Relaxed structures from a DFT study of gaseous GaMe2(OAc); name: (acetato)dimethylgallium

They can include metastable forms and fragments. An ion may have rearranged or come apart. Learned potentials proposed many of the starting structures.

The neutral form of GaMe2(OAc) (4 C, 1 Ga, 9 H and 2 O atoms, singlet), relaxed in ωB97X-D3(BJ):
16
pbc="F F F"
Ga 0.669 -0.675 0.048
C 1.806 -0.814 -1.535
H 2.863 -0.644 -1.277
H 1.511 -0.07 -2.29
H 1.73 -1.815 -1.989
C 0.619 -1.656 1.737
H 1.575 -1.564 2.275
H -0.181 -1.27 2.387
H 0.435 -2.729 1.565
O 0.168 1.273 0.37
C -0.985 1.025 -0.109
C -2.044 2.086 -0.173
O -1.222 -0.161 -0.504
H -1.589 3.084 -0.204
H -2.66 2.009 0.737
H -2.696 1.922 -1.041

The cation of GaMe2(OAc) (4 C, 1 Ga, 9 H and 2 O atoms, charge +1, doublet), relaxed in ωB97X-D3(BJ):
16
pbc="F F F"
Ga 0.34 -0.557 0.448
C 1.684 -0.77 -1.368
H 2.385 -1.573 -1.122
H 2.053 0.264 -1.327
H 0.86 -1 -2.057
C 1.018 -1.858 1.707
H 2.064 -1.625 1.95
H 0.396 -1.787 2.613
H 0.942 -2.865 1.275
O -0.014 1.347 0.435
C -1.138 1.105 -0.142
C -2.118 2.17 -0.467
O -1.357 -0.139 -0.388
H -1.602 3.122 -0.648
H -2.772 2.294 0.412
H -2.74 1.872 -1.32

The anion of GaMe2(OAc) (4 C, 1 Ga, 9 H and 2 O atoms, charge -1, doublet), relaxed in ωB97X-D3(BJ):
16
pbc="F F F"
Ga 0.755 -0.387 -0.654
C 2.376 0.639 -1.27
H 2.587 1.456 -0.556
H 2.214 1.088 -2.264
H 3.265 -0.013 -1.325
C 0.891 -1.056 1.255
H 0.777 -0.206 1.954
H 0.138 -1.818 1.51
H 1.89 -1.499 1.416
O -2.583 1.995 -0.361
C -1.839 1.017 -0.304
C -2.381 -0.318 0.207
O -0.586 1.043 -0.639
H -3.479 -0.286 0.259
H -1.975 -0.51 1.212
H -2.049 -1.146 -0.439
